Relaxed crystal structures

Tl2O (P-3m1), relaxed in vdW-DF-cx:
{"group": "P-3m1", "cell": {"a": 3.529, "c": 6.311}, "sites": [["O", "1a", 0, 0, 0], ["Tl", "2d", "1/3", "2/3", 0.2386]]}

PdS2 (P-3m1), relaxed in vdW-DF-cx:
{"group": "P-3m1", "cell": {"a": 3.572, "c": 4.539}, "sites": [["Pd", "1a", 0, 0, 0], ["S", "2d", "1/3", "2/3", 0.2699]]}

PbI2 (P-3m1), relaxed in vdW-DF-cx:
{"group": "P-3m1", "cell": {"a": 4.526, "c": 7.043}, "sites": [["Pb", "1a", 0, 0, 0], ["I", "2d", "1/3", "2/3", 0.2693]]}

PoSe2 (P-3m1), relaxed in vdW-DF-cx:
{"group": "P-3m1", "cell": {"a": 4.054, "c": 5.926}, "sites": [["Po", "1a", 0, 0, 0], ["Se", "2d", "1/3", "2/3", 0.2889]]}

PoTe2 (P-3m1), relaxed in vdW-DF-cx:
{"group": "P-3m1", "cell": {"a": 4.328, "c": 6.17}, "sites": [["Po", "1a", 0, 0, 0], ["Te", "2d", "1/3", "2/3", 0.3108]]}

Tl2Se (P-3m1), relaxed in vdW-DF-cx:
{"group": "P-3m1", "cell": {"a": 4.464, "c": 5.426}, "sites": [["Se", "1a", 0, 0, 0], ["Tl", "2d", "1/3", "2/3", 0.2934]]}

PdO2 (P-3m1), relaxed in vdW-DF-cx:
{"group": "P-3m1", "cell": {"a": 3.06, "c": 4.243}, "sites": [["Pd", "1a", 0, 0, 0], ["O", "2d", "1/3", "2/3", 0.2293]]}
